Relaxed crystal structures

TlTaWO6 (Ima2), relaxed in r2SCAN:
{"group": "Ima2", "cell": {"a": 7.339, "b": 10.179, "c": 7.562}, "sites": [["Tl", "4b", 0.25, 0.1465, 0], ["Ta", "4a", 0, 0, 0.3906], ["W", "4b", 0.25, 0.7429, 0.1666], ["O", "4b", 0.25, 0.0673, 0.3701], ["O", "4b", 0.25, 0.6809, 0.3839], ["O", "8c", 0.0686, 0.629, 0.696], ["O", "8c", 0.0696, 0.6292, 0.0648]]}

TlNbWO6 (Ima2), relaxed in r2SCAN:
{"group": "Ima2", "cell": {"a": 7.334, "b": 10.279, "c": 7.552}, "sites": [["Tl", "4b", 0.25, 0.1391, 0], ["Nb", "4a", 0, 0, 0.396], ["W", "4b", 0.25, 0.7491, 0.1624], ["O", "4b", 0.25, 0.0639, 0.3614], ["O", "4b", 0.25, 0.6846, 0.3791], ["O", "8c", 0.0671, 0.6294, 0.689], ["O", "8c", 0.0703, 0.629, 0.0601]]}

TlVWO6 (Ima2), relaxed in r2SCAN:
{"group": "Ima2", "cell": {"a": 7.18, "b": 9.726, "c": 7.617}, "sites": [["Tl", "4b", 0.25, 0.1193, 0.98], ["W", "4a", 0, 0, 0.3892], ["V", "4b", 0.25, 0.7497, 0.1665], ["O", "4b", 0.25, 0.0701, 0.3637], ["O", "4b", 0.25, 0.6734, 0.3553], ["O", "8c", 0.0685, 0.6268, 0.6887], ["O", "8c", 0.072, 0.6289, 0.0441]]}

TlW2O5N (Ima2), relaxed in r2SCAN:
{"group": "Ima2", "cell": {"a": 7.249, "b": 10.028, "c": 7.689}, "sites": [["Tl", "4b", 0.25, 0.0938, 0.99], ["W", "4a", 0, 0, 0.4169], ["W", "4b", 0.25, 0.7418, 0.1959], ["O", "4b", 0.25, 0.0614, 0.4046], ["N", "4b", 0.25, 0.6692, 0.4003], ["O", "8c", 0.0636, 0.625, 0.7309], ["O", "8c", 0.0663, 0.6257, 0.0811]]}

TlWSbO6 (Ima2), relaxed in r2SCAN:
{"group": "Ima2", "cell": {"a": 7.205, "b": 10.137, "c": 7.501}, "sites": [["Tl", "4b", 0.25, 0.1473, 0.97], ["Sb", "4a", 0, 0, 0.3744], ["W", "4b", 0.25, 0.7382, 0.1556], ["O", "4b", 0.25, 0.0767, 0.3669], ["O", "4b", 0.25, 0.683, 0.3788], ["O", "8c", 0.0643, 0.6289, 0.6859], ["O", "8c", 0.0637, 0.6279, 0.0621]]}

RbVWO6 (Cc), no spin, relaxed in r2SCAN:
{"group": "Cc", "cell": {"a": 10.038, "b": 9.911, "c": 7.283, "beta": 133.07}, "sites": [["Rb", "4a", 0, 0.1199, 0], ["V", "4a", 0.2396, 0.2465, 0.7083], ["W", "4a", 0.4673, 0.0055, 0.6881], ["O", "4a", 0.1238, 0.3737, 0.7421], ["O", "4a", 0.1403, 0.374, 0.3976], ["O", "4a", 0.2616, 0.1263, 0.896], ["O", "4a", 0.2689, 0.1242, 0.5415], ["O", "4a", 0.4424, 0.3159, 0.8918], ["O", "4a", 0.4492, 0.0699, 0.3989]]}

TlW2O6 (Ima2), relaxed in r2SCAN:
{"group": "Ima2", "cell": {"a": 7.261, "b": 10.189, "c": 7.427}, "sites": [["Tl", "4b", 0.25, 0.1343, 0.955], ["W", "4a", 0, 0, 0.3608], ["W", "4b", 0.25, 0.7489, 0.1283], ["O", "4b", 0.25, 0.0653, 0.3315], ["O", "4b", 0.25, 0.6851, 0.352], ["O", "8c", 0.0595, 0.6263, 0.6602], ["O", "8c", 0.0699, 0.6254, 0.0279]]}

TlW2O6 (Ima2), no spin, relaxed in r2SCAN:
{"group": "Ima2", "cell": {"a": 7.246, "b": 10.2, "c": 7.428}, "sites": [["Tl", "4b", 0.25, 0.1339, 0.955], ["W", "4a", 0, 0, 0.3628], ["W", "4b", 0.25, 0.7505, 0.1287], ["O", "4b", 0.25, 0.066, 0.3294], ["O", "4b", 0.25, 0.6852, 0.3512], ["O", "8c", 0.0587, 0.6263, 0.6593], ["O", "8c", 0.0711, 0.6256, 0.0269]]}

TlTiWO5F (Ima2), relaxed in PBEsol:
{"group": "Ima2", "cell": {"a": 7.5, "b": 10.259, "c": 7.184}, "sites": [["Tl", "4b", 0.25, 0.0483, 0.98], ["W", "4a", 0, 0, 0.4578], ["Ti", "4b", 0.25, 0.7537, 0.2143], ["F", "4b", 0.25, 0.0771, 0.4552], ["O", "4b", 0.25, 0.6893, 0.4482], ["O", "8c", 0.0718, 0.6138, 0.7653], ["O", "8c", 0.0704, 0.6189, 0.1319]]}

TlTiWO5F (Ima2), relaxed in r2SCAN:
{"group": "Ima2", "cell": {"a": 7.522, "b": 10.226, "c": 7.193}, "sites": [["Tl", "4b", 0.25, 0.0545, 0.98], ["W", "4a", 0, 0, 0.4624], ["Ti", "4b", 0.25, 0.7528, 0.2216], ["F", "4b", 0.25, 0.0772, 0.4597], ["O", "4b", 0.25, 0.687, 0.4531], ["O", "8c", 0.0714, 0.6141, 0.7712], ["O", "8c", 0.0695, 0.6186, 0.1371]]}

TlPaWO6 (Ima2), relaxed in r2SCAN:
{"group": "Ima2", "cell": {"a": 7.86, "b": 10.711, "c": 7.74}, "sites": [["Tl", "4b", 0.25, 0.1588, 0.03], ["Pa", "4a", 0, 0, 0.3986], ["W", "4b", 0.25, 0.7414, 0.1795], ["O", "4b", 0.25, 0.0841, 0.3822], ["O", "4b", 0.25, 0.6922, 0.3952], ["O", "8c", 0.0819, 0.6291, 0.6991], ["O", "8c", 0.077, 0.6371, 0.0905]]}
